Relaxed point defects in MgK6Si8 (Pa-3)

Each is one defect in a periodic cell, named by the atoms that it adds and removes. Nearby atoms may have rearranged, and its site needn't be the most stable one. Unless it was free, the lattice is the bulk crystal's, which may come from another functional.

One Si vacancy (K24Mg4Si31, charge -4), relaxed in r2SCAN:
59
Lattice="12.6516 0 0 0 12.6516 0 0 0 12.6516" pbc="T T T"
Mg 6.335 6.277 0.053
Si 3.981 7.444 0.396
K 9.533 8.656 0.618
K 9.664 2.245 0.77
Si 5.952 8.818 0.942
Si 0.379 2.586 1.161
K 1.714 5.66 2.07
Si 3.988 8.899 2.247
K 0.624 9.857 2.236
Si 5.292 6.932 2.441
Si 2.35 2.502 2.493
K 5.572 3.44 2.48
Si 0.914 0.626 2.585
K 4.065 12.252 2.948
K 8.611 5.831 3.126
K 10.506 12.241 3.246
Si 11.735 7.001 3.861
Si 7.29 0.659 3.97
Si 10.248 8.856 3.992
K 6.933 9.742 3.98
Si 8.672 2.562 4.112
K 12.097 3.219 4.234
Si 12.144 8.866 5.41
Si 6.767 2.521 5.522
K 3.297 8.257 5.514
K 3.072 2.237 5.639
Si 10.24 7.341 5.813
Si 8.744 1.088 5.962
Mg 0.054 6.332 6.293
Mg 6.318 0.014 6.389
Si 3.903 11.495 6.633
Si 2.41 5.299 6.954
K 9.552 10.549 7.021
K 9.486 4.184 7.07
Si 5.891 10.125 7.134
Si 0.46 3.857 7.402
Si 3.968 10.038 8.5
K 0.61 9.36 8.578
K 5.639 3.057 8.675
Si 5.212 12.021 8.721
K 1.837 0.469 8.8
Si 0.886 5.796 8.843
Si 2.309 3.9 8.884
K 10.44 6.962 9.565
K 3.975 6.722 9.716
K 8.361 0.474 9.843
Si 11.655 12.043 10.134
Si 7.284 5.697 10.233
K 6.855 9.259 10.286
Si 8.764 3.854 10.376
Si 10.106 10.216 10.352
K 12.109 3.165 10.663
Si 12.195 10.186 11.59
Si 6.897 3.817 11.825
K 3.342 10.602 11.849
K 3.446 2.457 12.032
Si 8.816 5.404 12.157
Si 10.437 11.726 12.199
Mg 0.515 0.158 12.564

One Si vacancy (K24Mg4Si31, charge -3, atomic moments summing to 0.3 μB), relaxed in r2SCAN:
59
Lattice="12.6516 0 0 0 12.6516 0 0 0 12.6516" pbc="T T T"
Mg 6.327 6.298 0.052
Si 3.979 7.462 0.414
K 9.545 8.623 0.64
K 9.67 2.25 0.757
Si 5.952 8.843 0.954
Si 0.439 2.582 1.09
K 1.716 5.654 2.05
Si 3.988 8.91 2.271
K 0.63 9.844 2.283
Si 2.39 2.479 2.438
Si 0.958 0.598 2.523
K 5.601 3.446 2.458
Si 5.304 6.951 2.451
K 4.089 12.245 3.002
K 8.601 5.822 3.162
K 10.537 12.222 3.25
Si 11.738 6.966 3.88
Si 7.303 0.646 3.951
Si 10.276 8.83 4.018
K 6.95 9.717 4.025
Si 8.705 2.535 4.09
K 12.128 3.189 4.175
Si 12.174 8.836 5.43
Si 6.797 2.518 5.493
K 3.293 8.277 5.537
K 3.11 2.285 5.601
Si 10.252 7.325 5.845
Si 8.757 1.056 5.937
Mg 0.053 6.308 6.307
Mg 6.313 0.031 6.379
Si 3.909 11.515 6.644
K 9.521 4.147 7.045
Si 2.42 5.317 6.975
K 9.584 10.541 7.032
Si 5.9 10.17 7.219
Si 0.472 3.845 7.37
Si 3.932 10.076 8.528
K 5.642 3.114 8.619
K 0.589 9.324 8.627
K 1.787 0.474 8.745
Si 5.186 12.063 8.732
Si 2.3 3.894 8.874
Si 0.866 5.769 8.857
K 10.406 6.938 9.566
K 3.958 6.745 9.726
K 8.384 0.482 9.776
Si 7.26 5.713 10.234
Si 11.639 12.056 10.163
Si 8.735 3.863 10.348
K 6.86 9.287 10.326
Si 10.128 10.206 10.364
K 12.071 3.158 10.628
Si 12.182 10.201 11.647
Si 6.862 3.817 11.792
K 3.26 10.602 11.891
K 3.44 2.556 11.968
Si 8.781 5.365 12.168
Si 10.382 11.72 12.214
Mg 0.422 0.146 12.559

One interstitial Si atom (K24Mg4Si33, charge +2), relaxed in r2SCAN:
61
Lattice="12.6516 0 0 0 12.6516 0 0 0 12.6516" pbc="T T T"
Mg 6.335 6.433 0.033
Si 3.438 1.634 0.448
Si 1.107 2.174 0.538
K 8.938 1.996 0.631
Si 3.907 7.38 0.649
K 9.415 8.521 0.614
Si 5.877 8.817 1.192
Si 2.094 12.601 1.307
K 0.634 9.175 2.052
K 5.753 3.41 2.366
Si 0.303 0.924 2.469
Si 5.366 6.791 2.538
Si 2.372 2.023 2.589
Si 3.973 8.706 2.582
K 8.675 5.739 3.016
K 10.048 11.879 3.099
K 2.284 5.709 3.334
K 4.511 11.777 3.376
Si 7.267 0.653 3.926
Si 11.732 6.775 3.922
Si 10.328 8.673 3.877
Si 8.659 2.545 4.015
K 11.798 3.26 4.522
K 6.988 8.906 4.535
Si 12.189 8.768 5.325
Si 6.784 2.509 5.465
Si 10.218 7.323 5.813
K 2.991 8.63 5.765
Si 8.793 1.084 5.854
K 3.352 2.261 5.88
Mg 12.627 6.338 6.418
Mg 6.395 12.649 6.385
Si 2.43 5.331 6.794
Si 3.91 11.693 6.808
K 9.629 10.534 6.862
K 9.058 4.402 7.021
Si 0.505 3.902 7.401
Si 5.826 10.223 7.37
K 0.605 9.399 8.56
K 5.689 3.007 8.746
Si 2.462 3.936 8.702
Si 3.871 10.282 8.695
Si 1.1 5.863 8.825
Si 5.286 12.172 8.816
K 4.477 6.946 8.926
K 2.02 0.598 9.183
K 8.512 0.631 9.376
K 10.495 6.884 9.566
Si 11.586 12.101 10.109
Si 10.193 10.205 10.184
Si 8.639 3.893 10.341
Si 7.352 5.874 10.255
K 11.907 3.199 10.364
K 6.886 9.577 10.544
Si 12.024 10.132 11.647
Si 6.738 3.982 11.741
K 3.113 4.708 11.75
K 3.256 10.242 11.92
Si 10.055 11.648 12.046
Si 8.779 5.324 12.212
Mg 12.443 12.549 12.514

One interstitial Si atom (K24Mg4Si33, charge -2), loosely relaxed in r2SCAN:
61
Lattice="12.6516 0 0 0 12.6516 0 0 0 12.6516" pbc="T T T"
Mg 0.088 0.02 0.013
Si 3.946 7.301 0.421
Si 2.619 0.84 0.599
K 9.583 2.166 0.667
K 9.533 8.537 0.699
Si 10.757 5.447 0.824
Si 0.678 2.432 0.87
Si 5.899 8.701 1
K 5.786 3.007 2.146
K 0.581 9.453 2.149
Si 2.493 2.406 2.367
Si 5.32 6.729 2.4
Si 3.963 8.667 2.361
Si 1.032 0.554 2.485
K 2.064 5.746 2.869
K 8.443 5.669 3.276
K 4.133 11.979 3.253
K 10.574 12.124 3.389
K 11.885 3.493 3.708
Si 11.58 6.934 3.665
Si 10.303 8.865 3.92
Si 7.312 0.376 3.969
Si 8.68 2.303 4.031
K 6.962 9.387 4.152
Si 6.719 2.358 5.351
Si 12.102 8.882 5.45
K 2.935 2.117 5.684
Si 10.178 7.337 5.721
K 3.054 8.511 5.69
Si 8.672 0.957 5.971
Mg 12.648 6.376 6.136
Mg 6.253 12.585 6.394
Si 2.431 5.304 6.684
K 9.493 4.187 6.938
Si 3.796 11.64 6.932
K 9.422 10.373 6.988
Si 0.414 3.946 7.246
Si 5.725 10.12 7.32
K 5.716 3.161 8.512
K 0.558 9.564 8.508
Si 2.347 3.931 8.617
Si 1.034 5.904 8.623
Si 3.87 10.174 8.781
Si 5.322 12.037 8.852
K 4.187 6.847 9.402
K 2.184 0.648 9.589
K 8.504 0.578 9.553
Si 8.661 3.835 10.138
Si 7.441 5.862 10.233
K 10.84 6.941 10.164
Si 11.651 12.237 10.248
Si 10.266 10.32 10.305
K 6.97 9.381 10.451
K 11.986 3.501 10.667
Si 12.213 10.246 11.635
Si 6.835 3.817 11.657
K 3.227 4.087 11.991
Si 8.892 5.109 12.137
K 3.234 10.413 12.074
Si 10.279 11.67 12.245
Mg 6.429 6.251 12.648

One interstitial Si atom (K24Mg4Si33, charge -4), relaxed in r2SCAN:
61
Lattice="12.6516 0 0 0 12.6516 0 0 0 12.6516" pbc="T T T"
Mg 0.052 0.504 0.039
Si 4.113 7.311 0.331
K 9.92 8.442 0.524
K 9.399 2.089 0.723
Si 2.637 0.785 0.771
Si 5.99 8.713 1.016
Si 0.082 3.023 1.058
Si 11.298 4.996 1.338
K 5.587 2.974 2.065
Si 2.158 2.65 2.192
Si 5.394 6.686 2.298
Si 4.014 8.611 2.342
K 0.689 9.665 2.334
Si 1.014 0.628 2.576
K 2.121 5.802 2.762
K 8.397 5.579 3.227
Si 11.584 6.427 3.329
K 4.216 11.872 3.299
K 10.555 11.936 3.329
Si 10.484 8.523 3.682
Si 7.366 0.293 4.011
Si 8.617 2.293 4.012
K 7.122 9.189 4.15
K 11.901 3.079 4.242
Si 6.62 2.304 5.266
K 2.868 2.156 5.527
Si 11.88 8.953 5.577
Si 10.082 7.307 5.653
K 3.03 8.494 5.702
Mg 12.647 6.387 5.83
Si 8.632 1.048 6.015
Mg 6.246 12.566 6.403
Si 2.4 5.298 6.663
K 9.296 4.239 7.04
Si 3.788 11.677 6.974
K 9.345 10.53 7.087
Si 0.369 4.021 7.234
Si 5.688 10.103 7.294
K 5.554 3.029 8.429
Si 0.99 5.972 8.539
K 0.516 9.56 8.542
Si 2.289 3.96 8.625
Si 3.866 10.176 8.797
Si 5.366 12 8.867
K 10.346 7.004 9.319
K 4.134 6.824 9.411
K 2.195 0.616 9.658
K 8.484 0.794 9.773
Si 7.114 5.58 9.995
Si 11.63 12.334 10.268
Si 10.316 10.349 10.358
K 12.115 3.499 10.487
Si 8.967 4.146 10.472
K 6.963 9.347 10.479
Si 6.941 3.766 11.614
Si 12.316 10.46 11.674
K 3.285 4.029 11.972
K 3.227 10.452 12.15
Si 10.336 11.729 12.284
Si 9.327 5.266 12.559
Mg 6.824 6.304 12.581

One interstitial Si atom (K24Mg4Si33, charge -1, atomic moments summing to 0.4 μB), loosely relaxed in r2SCAN:
61
Lattice="12.6516 0 0 0 12.6516 0 0 0 12.6516" pbc="T T T"
Mg 0.064 0.013 0.012
Si 3.912 7.305 0.434
Si 2.573 0.885 0.564
K 9.504 8.543 0.642
K 9.558 2.143 0.703
Si 10.814 5.386 0.71
Si 0.647 2.445 0.89
Si 5.87 8.724 0.979
K 0.567 9.427 2.103
K 5.776 3.059 2.198
Si 2.479 2.407 2.373
Si 5.326 6.76 2.406
Si 3.947 8.682 2.358
Si 1.013 0.556 2.473
K 2.103 5.737 2.944
K 8.498 5.668 3.241
K 4.132 12.001 3.217
K 10.571 12.09 3.395
K 11.929 3.452 3.793
Si 11.653 6.928 3.796
Si 10.235 8.79 3.921
Si 7.322 0.404 3.974
Si 8.707 2.319 4.047
K 6.915 9.413 4.141
Si 6.751 2.381 5.375
Si 12.107 8.86 5.362
K 2.984 2.117 5.689
K 3.091 8.504 5.683
Si 10.19 7.329 5.781
Si 8.694 0.955 5.976
Mg 12.633 6.375 6.257
Mg 6.257 12.596 6.389
Si 2.436 5.308 6.695
Si 3.801 11.633 6.899
K 9.516 4.162 6.964
K 9.394 10.371 6.985
Si 0.451 3.919 7.265
Si 5.732 10.127 7.317
K 5.725 3.159 8.52
K 0.544 9.587 8.457
Si 2.39 3.932 8.626
Si 1.054 5.882 8.667
Si 3.86 10.181 8.76
Si 5.306 12.05 8.835
K 4.191 6.876 9.4
K 2.184 0.633 9.547
K 8.487 0.575 9.569
K 10.853 6.931 10.132
Si 8.693 3.862 10.212
Si 7.461 5.869 10.224
Si 11.645 12.235 10.232
Si 10.262 10.315 10.277
K 6.958 9.428 10.442
K 12.052 3.357 10.552
Si 12.209 10.245 11.612
Si 6.83 3.818 11.674
K 3.197 4.096 11.999
K 3.222 10.434 12.052
Si 8.812 5.174 12.186
Si 10.266 11.663 12.221
Mg 6.349 6.271 12.624

K in place of one Si atom (K25Mg4Si31, charge -1), relaxed in r2SCAN:
60
Lattice="12.6516 0 0 0 12.6516 0 0 0 12.6516" pbc="T T T"
Mg 6.394 6.275 0.033
Mg 0.244 0.247 0.246
Si 3.927 7.31 0.371
K 9.487 8.706 0.642
K 10.008 2.5 0.651
K 6.251 0.892 0.76
K 0.709 6.24 0.843
Si 2.728 1.048 0.907
Si 0.901 2.713 1.016
Si 5.847 8.745 0.964
Si 3.874 8.715 2.279
Si 5.201 6.775 2.413
K 0.664 9.993 2.491
Si 1.059 0.908 2.72
K 10.514 12.163 3.129
K 8.279 5.574 3.186
K 3.426 3.468 3.424
K 3.951 12.064 3.58
Si 11.729 7.049 3.813
Si 7.339 0.329 3.941
Si 8.715 2.258 3.863
K 12.062 3.58 3.933
Si 10.213 8.856 3.965
K 6.876 9.45 4.084
Si 6.755 2.391 5.163
Si 12.047 8.876 5.467
K 3.193 8.28 5.598
Si 10.158 7.275 5.722
Si 8.74 0.979 5.86
K 0.883 0.745 6.238
Mg 0.035 6.395 6.268
Mg 6.271 0.032 6.397
Si 2.406 5.189 6.766
K 9.464 4.08 6.862
K 9.361 10.43 6.978
Si 3.808 11.72 7.055
Si 0.354 3.936 7.317
Si 5.726 10.16 7.277
K 5.583 3.202 8.254
Si 2.268 3.869 8.711
Si 0.968 5.855 8.738
K 0.639 9.5 8.693
Si 3.97 10.202 8.858
Si 5.457 12.05 8.878
K 10.421 6.991 9.353
K 8.681 0.646 9.5
K 4.076 6.872 9.476
K 2.49 0.658 10.008
Si 8.859 3.979 10.201
Si 7.273 5.73 10.158
Si 10.344 10.354 10.338
Si 11.865 12.205 10.317
K 6.99 9.361 10.417
K 12.158 3.121 10.484
Si 7.062 3.815 11.726
Si 12.186 10.328 11.872
K 3.587 3.938 12.047
Si 8.879 5.474 12.042
K 3.127 10.495 12.166
Si 10.311 11.88 12.192

Mg in place of one Si atom (K24Mg5Si31, charge +2), loosely relaxed in r2SCAN:
60
Lattice="12.6516 0 0 0 12.6516 0 0 0 12.6516" pbc="T T T"
Si 2.383 0.857 0.235
Si 3.892 7.321 0.465
K 9.344 2.125 0.627
K 9.42 8.517 0.65
Si 5.845 8.757 1.031
Si 0.673 2.386 1.096
K 5.946 3.322 2.15
K 0.571 9.281 2.052
Si 1.347 0.181 2.159
Si 5.311 6.764 2.427
Si 3.924 8.675 2.401
Mg 2.454 2.679 2.868
K 4.425 11.838 3.093
K 8.515 5.805 3.175
K 2.114 6.047 3.241
K 10.678 12.125 3.408
Si 7.427 0.477 3.875
Si 11.598 6.879 3.883
Si 10.246 8.813 3.915
Si 8.67 2.481 3.97
K 11.858 3.409 4.172
K 6.935 9.277 4.236
Si 6.72 2.477 5.296
Si 12.166 8.839 5.291
K 3.178 8.509 5.724
Si 10.175 7.429 5.834
Si 8.687 1.093 5.901
K 3.175 2.092 6.142
Mg 12.596 6.397 6.342
Mg 6.28 12.632 6.286
Si 2.395 5.318 6.779
Si 3.857 11.592 6.779
K 9.434 10.513 6.915
K 9.327 4.305 6.975
Si 0.396 3.926 7.347
Si 5.838 10.199 7.313
K 0.632 9.556 8.404
K 5.715 3.176 8.543
Si 2.329 3.958 8.718
Si 3.942 10.235 8.714
Si 5.288 12.177 8.729
Si 0.978 5.891 8.753
K 4.206 6.911 9.335
K 2.163 0.576 9.401
K 8.438 0.651 9.492
K 10.488 6.969 9.572
Si 7.359 5.827 10.195
Si 11.623 12.155 10.181
Si 8.748 3.916 10.28
Si 10.115 10.313 10.254
K 12.04 3.218 10.507
K 6.842 9.498 10.47
Si 12.071 10.095 11.521
Si 6.802 3.879 11.626
K 3.155 4.241 11.942
K 3.166 10.341 11.997
Si 8.762 5.298 12.198
Si 10.181 11.665 12.177
Mg 6.327 6.338 12.615
Mg 12.63 12.435 12.579

Si in place of one K atom (K23Mg4Si33, charge +1), relaxed in r2SCAN:
60
Lattice="12.6516 0 0 0 12.6516 0 0 0 12.6516" pbc="T T T"
Mg 12.5 12.65 0.006
Mg 6.323 6.377 0.051
Si 3.833 7.339 0.549
Si 2.34 1.049 0.623
K 9.187 2.094 0.571
K 9.447 8.471 0.657
Si 0.436 2.509 1.006
Si 5.777 8.824 1.015
K 0.561 9.182 2.103
K 5.808 3.314 2.276
Si 3.894 8.754 2.44
Si 0.921 0.525 2.512
Si 2.365 2.464 2.474
Si 5.324 6.871 2.491
K 8.609 5.653 3.245
K 4.18 11.963 3.264
K 10.427 11.995 3.28
Si 0.077 2.605 3.371
K 2.191 5.768 3.364
Si 7.25 0.494 3.825
Si 8.785 2.297 3.875
Si 11.682 6.796 3.93
Si 10.283 8.703 3.975
K 6.956 9.434 4.2
Si 6.901 2.465 5.313
Si 12.2 8.773 5.36
Si 8.749 0.891 5.767
K 3.291 2.318 5.796
K 3.17 8.55 5.758
Si 10.25 7.304 5.881
Mg 6.307 0.028 6.312
Mg 0.049 6.291 6.349
K 9.958 3.878 6.609
Si 3.86 11.683 6.755
Si 2.531 5.396 6.941
K 9.506 10.429 6.945
Si 0.638 3.85 7.319
Si 5.8 10.264 7.357
K 5.798 3.372 8.416
K 0.583 9.361 8.578
Si 3.853 10.336 8.697
Si 5.227 12.263 8.748
Si 2.462 3.956 8.819
Si 0.991 5.808 8.838
K 1.912 0.609 9.008
K 8.439 0.654 9.413
K 10.354 6.886 9.392
K 4.163 7.022 9.477
Si 8.65 3.977 10.23
Si 11.573 12.215 10.241
Si 7.291 5.905 10.273
Si 10.264 10.261 10.291
K 11.95 3.284 10.409
K 6.893 9.575 10.478
Si 6.756 3.921 11.658
Si 12.146 10.241 11.698
K 3.243 4.258 12
K 3.183 10.472 11.988
Si 8.752 5.302 12.199
Si 10.125 11.637 12.21

Si in place of one K atom (K23Mg4Si33, charge -1), relaxed in r2SCAN:
60
Lattice="12.6516 0 0 0 12.6516 0 0 0 12.6516" pbc="T T T"
Si 1.679 1.673 0.041
Mg 6.394 6.401 0.061
Si 3.897 7.439 0.495
K 8.904 1.732 0.654
K 9.439 8.528 0.665
Si 5.842 8.856 1.063
Si 12.31 2.081 1.289
Si 1.255 0.275 2.024
Si 2.798 2.139 2.077
K 0.605 9.352 2.056
K 5.907 3.356 2.374
Si 5.331 6.844 2.459
Si 3.937 8.749 2.462
K 8.926 5.572 3.061
K 2.136 5.503 3.197
Si 0.741 2.269 3.344
K 4.264 11.98 3.356
K 11.03 12.423 3.832
Si 11.809 6.978 3.875
Si 10.346 8.843 3.935
Si 7.376 0.391 3.973
Si 8.739 2.317 4.025
K 6.997 9.368 4.229
Si 6.794 2.382 5.378
Si 12.199 8.885 5.397
K 3.052 2.282 5.684
K 3.101 8.58 5.747
Si 10.28 7.342 5.777
Si 8.721 0.965 5.959
Mg 0.072 6.361 6.331
Mg 6.25 0.002 6.386
K 9.93 3.933 6.706
Si 2.502 5.418 6.899
K 9.419 10.428 6.888
Si 3.775 11.72 6.897
Si 5.702 10.242 7.409
Si 0.568 3.974 7.466
K 5.752 3.309 8.455
K 0.587 9.427 8.585
Si 2.478 4.074 8.843
Si 3.809 10.356 8.827
Si 5.231 12.241 8.835
Si 1.069 5.97 8.861
K 1.883 0.728 9.227
K 10.401 6.816 9.342
K 8.475 0.669 9.382
K 4.189 7.078 9.488
Si 10.177 10.023 10.048
Si 11.496 11.988 10.057
Si 8.689 3.967 10.219
Si 7.304 5.881 10.283
K 6.867 9.627 10.543
K 12.04 3.402 10.722
Si 11.928 10.105 11.62
Si 6.831 3.898 11.688
Si 9.862 11.481 11.858
K 3.443 4.296 12
Si 8.816 5.283 12.182
K 3.101 10.812 12.17
Mg 12.172 12.549 12.574

Si in place of one K atom (K23Mg4Si33, charge -3), relaxed in r2SCAN:
60
Lattice="12.6516 0 0 0 12.6516 0 0 0 12.6516" pbc="T T T"
Si 2.512 0.874 0.126
Mg 6.411 6.331 0.066
Si 3.92 7.204 0.545
K 9.657 2.147 0.764
Si 0.596 2.335 0.832
K 9.538 8.661 0.795
Si 5.801 8.769 1.007
Si 2.584 2.209 2.076
Si 1.184 0.347 2.159
K 5.741 3.226 2.194
K 0.566 9.656 2.248
Si 3.893 8.639 2.411
Si 5.377 6.808 2.507
K 4.243 11.969 2.882
K 1.443 5.181 3.142
K 8.708 5.551 3.145
Si 11.427 7.28 3.658
Si 7.178 0.378 3.908
Si 8.525 2.306 3.97
Si 10.388 9.391 4.092
K 7.01 9.431 4.18
K 11.377 0.356 4.419
Si 6.516 2.383 5.25
K 2.846 2.196 5.51
Si 12.205 8.731 5.455
Si 12.132 3.349 5.584
Si 10.034 7.567 5.623
K 3.136 8.453 5.682
Si 8.472 1.037 5.924
Mg 12.301 6.003 6.011
Mg 6.085 12.614 6.288
K 9.182 4.204 6.781
Si 3.744 11.567 6.926
Si 2.71 5.533 6.974
K 9.362 10.578 6.986
Si 0.851 4.035 7.258
Si 5.74 10.144 7.323
K 5.715 3.228 8.46
K 0.653 9.348 8.524
Si 1.021 5.922 8.722
Si 2.531 3.995 8.835
Si 3.92 10.175 8.824
Si 5.307 12.088 8.799
K 2.17 0.653 9.34
K 10.489 6.905 9.404
K 8.487 0.654 9.48
K 4.131 6.897 9.616
Si 11.657 12.02 10.015
K 12.118 3.156 10.191
Si 10.184 10.181 10.179
Si 8.806 3.948 10.281
Si 7.365 5.822 10.256
K 6.903 9.467 10.483
Si 12.06 10.142 11.604
Si 6.92 3.872 11.708
K 3.243 4.095 12.035
K 3.017 10.271 12.04
Si 10.175 11.698 11.991
Si 8.861 5.358 12.185
Mg -0.001 12.606 12.457

Si in place of one K atom (K23Mg4Si33, charge -2, atomic moments summing to 0.4 μB), loosely relaxed in r2SCAN:
60
Lattice="12.6516 0 0 0 12.6516 0 0 0 12.6516" pbc="T T T"
Mg 6.449 6.288 0.053
Si 2.541 0.882 0.164
Si 3.94 7.157 0.478
K 9.531 8.683 0.793
K 9.654 2.107 0.876
Si 0.672 2.387 0.937
Si 5.788 8.726 1.013
Si 2.697 2.253 2.101
Si 1.268 0.412 2.24
K 5.814 3.256 2.265
K 0.556 9.809 2.264
Si 3.856 8.553 2.385
Si 5.363 6.736 2.468
K 1.666 5.502 2.796
K 4.41 11.954 2.795
K 8.824 5.547 3.114
Si 11.438 7.462 3.611
Si 7.381 0.269 4.059
Si 8.54 2.313 4.109
Si 10.299 9.506 4.076
K 6.957 9.281 4.227
K 11.448 0.513 4.506
Si 6.495 2.281 5.298
Si 0.194 3.734 5.255
Si 12.128 8.922 5.443
K 2.957 1.934 5.496
Si 10.021 7.635 5.583
K 2.972 8.289 5.716
Mg 12.337 6.221 5.909
Si 8.464 1.073 6.122
Mg 6.08 12.51 6.339
Si 2.094 5.002 6.463
K 9.65 4.04 6.798
Si 3.679 11.485 6.907
K 9.303 10.601 7.046
Si 5.643 10.026 7.315
Si 0.263 3.802 7.637
K 5.748 3.126 8.447
Si 0.98 6.005 8.42
K 0.522 9.495 8.523
Si 2.428 4.039 8.633
Si 3.803 10.086 8.799
Si 5.221 11.968 8.814
K 10.373 6.984 9.242
K 2.052 0.678 9.335
K 4.081 6.844 9.516
K 8.348 0.618 9.728
Si 11.571 12.11 10.093
Si 8.824 3.947 10.197
Si 7.304 5.754 10.235
Si 10.139 10.233 10.292
K 6.848 9.381 10.473
K 12.137 3.557 10.709
Si 12.086 10.209 11.623
Si 7.016 3.793 11.719
K 3.475 3.947 11.911
K 3.014 10.267 12.027
Si 8.909 5.359 12.102
Si 10.2 11.718 12.13
Mg 0.026 0.021 12.507

Si in place of one Mg atom (K24Mg3Si33, charge -2, atomic moments summing to 0.7 μB), relaxed in r2SCAN:
60
Lattice="12.6516 0 0 0 12.6516 0 0 0 12.6516" pbc="T T T"
Mg 6.329 6.332 0.015
Si 2.348 1.057 0.526
Si 3.889 7.355 0.474
K 9.555 8.5 0.51
K 9.713 2.129 0.577
Si 5.822 8.827 0.957
Si 0.585 2.563 1.084
K 0.542 9.738 2.162
K 5.759 3.16 2.259
Si 0.96 0.616 2.414
Si 5.34 6.888 2.438
Si 3.912 8.778 2.359
Si 2.546 2.493 2.533
K 10.483 12.065 2.932
K 2.181 5.726 3.07
K 4.069 12.163 3.111
K 8.537 5.688 3.17
Si 11.692 6.821 3.833
Si 7.31 0.495 3.891
Si 10.243 8.693 3.908
Si 8.774 2.347 3.951
K 6.917 9.543 4.083
K 12.145 3.115 4.161
Si 12.127 8.752 5.33
Si 6.898 2.427 5.395
K 3.109 8.568 5.691
Si 8.816 0.902 5.823
K 3.214 2.266 5.752
Si 10.203 7.245 5.783
Mg 0.005 6.313 6.319
Mg 6.315 12.636 6.331
Si 3.822 11.699 6.823
Si 2.445 5.379 6.871
K 9.469 10.372 6.933
K 9.56 4.022 6.966
Si 5.756 10.207 7.31
Si 0.513 3.888 7.361
K 5.716 3.127 8.583
K 0.504 9.469 8.567
Si 3.856 10.29 8.724
Si 2.405 3.963 8.77
Si 0.965 5.841 8.819
Si 5.29 12.165 8.771
K 8.515 0.501 9.505
K 10.398 6.85 9.456
K 4.109 6.969 9.511
K 2.063 0.572 9.656
Si 10.175 10.056 10.145
Si 7.282 5.766 10.237
Si 11.568 12.084 10.165
Si 8.708 3.873 10.294
K 6.919 9.535 10.456
K 12.111 2.997 10.575
Si 6.821 3.826 11.722
Si 12.115 10.288 11.66
Si 10.144 11.616 12.047
K 3.194 4.1 12.139
K 2.937 10.56 12.093
Si 8.76 5.3 12.176
Si 12.502 0.058 12.578

One interstitial K atom (K49Mg8Si64, charge +1), relaxed in r2SCAN:
121
Lattice="12.6516 12.6516 0 12.6516 0 -12.6516 0 12.6516 -12.6516" pbc="T T T"
Mg 18.97 18.988 -25.273
K 21.885 21.358 -24.649
Si 15.032 15.046 -22.897
Si 13.619 13.157 -22.827
Si 17.979 19.499 -22.831
K 10.433 12.05 -22.121
K 21.157 18.358 -22.136
Si 22.939 21.34 -21.417
K 12.022 15.781 -21.165
K 19.559 22.129 -21.156
Si 12.156 8.731 -19.968
Si 19.488 15.11 -19.967
K 15.816 14.878 -19.57
Si 22.874 19.866 -19.576
K 15.827 21.172 -19.574
Si 8.765 13.611 -19.468
Mg 12.631 18.974 -18.951
Mg 18.965 25.29 -18.965
Si 16.54 11.67 -18.496
K 9.504 10.401 -18.392
K 22.115 16.76 -18.356
Si 15.073 18.06 -18.36
Si 13.154 16.521 -18.003
Si 18.47 22.844 -17.98
K 13.266 9.452 -16.767
K 18.375 15.839 -16.793
Si 16.591 10.265 -16.593
Si 16.57 22.897 -16.572
Si 13.618 5.808 -16.501
Si 5.326 12.144 -16.519
Si 17.996 12.168 -16.541
Si 15.013 16.556 -16.544
Si 13.529 18.406 -16.431
K 10.309 19.625 -15.978
K 14.851 13.21 -15.856
K 10.439 6.896 -15.797
K 8.504 13.233 -15.802
K 21.202 13.243 -15.816
K 16.752 19.581 -15.777
Si 11.668 12.092 -15.121
Si 19.944 18.458 -15.087
Si 10.248 10.21 -15.046
K 11.997 15.558 -15.033
Si 8.765 16.613 -15.015
Si 21.371 16.571 -15.033
K 19.537 9.53 -14.85
K 12.045 3.169 -14.817
K 6.922 9.502 -14.847
Si 12.133 10.174 -13.619
Si 19.482 16.501 -13.62
Si 6.925 16.548 -13.54
Si 12.08 22.757 -13.53
K 3.123 10.425 -13.256
K 15.774 10.437 -13.266
K 15.978 16.634 -13.298
K 15.796 4.113 -13.221
Si 10.18 11.653 -13.173
Si 22.847 11.677 -13.154
Si 8.762 5.331 -13.135
Si 8.845 18.079 -13.146
Mg 12.622 12.643 -12.662
Mg 18.95 18.957 -12.648
Mg 12.648 25.276 -12.632
K 12.467 18.793 -12.467
Si 15.057 13.642 -12.156
Si 16.501 7.292 -12.132
Si 2.434 13.619 -12.132
Si 16.43 19.855 -12.08
K 9.495 8.491 -12.045
K 9.486 14.832 -12.032
K 22.108 14.841 -12.023
Si 13.146 15.17 -11.753
Si 13.134 2.437 -11.656
Si 5.708 8.748 -11.734
Si 18.419 8.795 -11.667
K 13.22 9.47 -10.439
K 5.705 15.79 -10.434
K 18.376 15.794 -10.433
Si 15.015 15.09 -10.287
K 13.298 22.304 -10.308
Si 5.351 6.828 -10.196
Si 3.892 8.688 -10.231
Si 16.536 8.72 -10.248
Si 13.54 13.249 -10.223
K 8.514 5.696 -9.456
K 14.816 5.718 -9.495
K 4.142 12.049 -9.515
K 10.433 12.03 -9.464
K 16.728 12.066 -9.505
K 15.032 18.322 -9.233
Si 11.656 6.808 -8.763
Si 19.937 13.144 -8.764
Si 7.316 13.162 -8.784
Si 11.753 19.471 -8.845
Si 8.707 2.381 -8.705
Si 10.245 8.705 -8.721
Si 8.731 15.056 -8.729
K 6.916 9.49 -8.554
K 12.033 15.808 -8.503
Si 6.818 2.439 -7.284
Si 12.131 8.76 -7.294
K 3.205 8.524 -6.886
K 15.805 14.831 -6.908
Si 10.175 7.293 -6.831
Si 8.785 13.642 -6.835
Mg 6.335 12.661 -6.336
Mg 12.662 18.947 -6.318
Si 2.469 5.342 -5.767
Si 16.518 11.652 -5.82
K 9.468 4.108 -5.724
K 9.512 10.466 -5.724
Si 5.843 10.214 -5.346
Si 13.174 16.506 -5.327
K 5.741 3.179 -4.074
K 13.255 9.454 -4.104
Si 2.395 3.923 -3.883
K 14.847 13.248 -3.176
K 4.113 6.94 -3.125
Si 7.316 5.83 -2.405
Si 10.23 10.218 -2.362
Si 11.734 12.035 -2.422
